Relaxed point defects in KCrO3F (P1)

Each is one defect in a periodic cell, named by the atoms that it adds and removes. Nearby atoms may have rearranged, and its site needn't be the most stable one. Unless it was free, the lattice is the bulk crystal's, which may come from another functional.

Ba in place of one K atom (BaCr10F10K9O30, charge +1), relaxed in r2SCAN:
60
Lattice="-8.1742 -2.6407 6.4261 -2.7915 8.1237 -6.43 -8.271 -2.8451 -6.3754" pbc="T T T"
O -9.528 4.798 -10.554
Cr -8.284 5.28 -9.666
K -10.996 2.569 -9.612
O -7.759 4.071 -8.758
O -13.208 4.067 -8.736
F -8.869 1.099 -8.586
O -10.512 4.196 -7.352
O -6.113 6.563 -7.392
O -11.58 1.089 -7.349
Cr -11.071 -0.104 -6.409
K -13.74 2.627 -6.398
K -8.262 2.693 -6.446
Cr -5.596 5.372 -6.449
O -12.294 4.886 -5.553
O -12.265 -0.593 -5.461
O -6.818 -0.628 -5.451
F -15.228 0.471 -5.451
O -6.798 4.874 -5.511
F -4.27 5.996 -5.461
F -9.721 0.519 -5.419
O -15.278 3.21 -4.157
O -9.813 3.202 -4.151
O -4.367 3.212 -4.151
O -9.769 -2.176 -4.051
O -12.217 2.145 -4.135
O -6.793 2.142 -4.12
Cr -10.962 -2.831 -3.176
K -13.726 -0.053 -3.169
Ba -8.212 -0.031 -3.19
Cr -10.986 2.615 -3.234
Cr -5.539 2.641 -3.23
K -8.235 5.47 -3.226
O -10.433 1.356 -2.381
O -5.01 1.415 -2.346
F -6.085 -1.496 -2.224
F -11.553 3.903 -2.18
F -6.105 3.945 -2.193
F -11.585 -1.565 -2.121
O -8.805 -1.512 -0.977
O -7.723 1.484 -0.958
O -8.792 3.902 -0.998
O -13.228 -3.977 -0.856
O -14.301 -1.575 -0.911
O -13.205 1.514 -0.901
O -2.247 1.517 -0.905
Cr -8.281 2.709 -0.064
Cr -13.786 -2.765 0.023
Cr -8.296 -2.727 -0.038
K -10.998 -0.004 0.047
K -5.416 0.005 0.045
K -10.959 5.448 -0.033
O -9.486 2.218 0.863
F -12.466 -2.141 1.01
F -6.976 -2.126 0.961
O -9.43 -0.49 2.274
O -3.889 -0.48 2.266
O -7.009 0.572 2.271
K -10.893 -2.684 3.234
Cr -8.197 -0.007 3.179
O -7.67 -1.232 4.071

Ba in place of one K atom (BaCr10F10K9O30, atomic moments summing to 0.9 μB), loosely relaxed in r2SCAN:
60
Lattice="-8.1742 -2.6407 6.4261 -2.7915 8.1237 -6.43 -8.271 -2.8451 -6.3754" pbc="T T T"
O -9.528 4.788 -10.551
Cr -8.283 5.272 -9.662
K -11.011 2.575 -9.607
O -7.747 4.061 -8.757
O -13.203 4.055 -8.735
F -8.873 1.102 -8.585
O -10.498 4.194 -7.362
O -6.114 6.569 -7.393
O -11.577 1.091 -7.348
Cr -5.597 5.376 -6.451
Cr -11.072 -0.112 -6.414
K -13.735 2.634 -6.401
K -8.27 2.695 -6.43
O -12.302 4.893 -5.554
O -12.271 -0.599 -5.466
F -15.224 0.474 -5.452
O -6.8 4.878 -5.515
F -4.27 6.003 -5.465
O -6.826 -0.628 -5.448
F -9.719 0.515 -5.428
O -15.275 3.21 -4.152
O -12.23 2.144 -4.133
O -6.799 2.142 -4.116
O -9.8 3.203 -4.139
O -4.348 3.218 -4.149
O -9.757 -2.172 -4.041
Cr -10.964 -2.839 -3.179
K -13.709 -0.05 -3.17
Ba -8.225 -0.022 -3.179
Cr -10.988 2.612 -3.234
Cr -5.53 2.635 -3.234
K -8.229 5.457 -3.22
O -10.439 1.342 -2.376
O -5.003 1.395 -2.351
F -6.08 -1.497 -2.226
F -11.562 3.909 -2.177
F -6.098 3.95 -2.197
F -11.595 -1.557 -2.134
O -8.795 -1.495 -0.977
O -7.719 1.484 -0.957
O -8.8 3.914 -0.992
O -13.234 -3.984 -0.857
O -14.313 -1.563 -0.908
O -13.205 1.516 -0.899
O -2.241 1.509 -0.909
Cr -8.286 2.71 -0.064
Cr -13.792 -2.764 0.018
Cr -8.294 -2.731 -0.043
K -10.991 -0.01 0.038
K -5.426 0.01 0.04
K -10.952 5.45 -0.025
O -9.496 2.218 0.868
F -12.464 -2.143 1.002
F -6.969 -2.117 0.957
O -9.43 -0.486 2.277
O -3.898 -0.488 2.261
O -7.007 0.576 2.277
K -10.899 -2.687 3.224
Cr -8.198 -0.006 3.183
O -7.672 -1.234 4.074
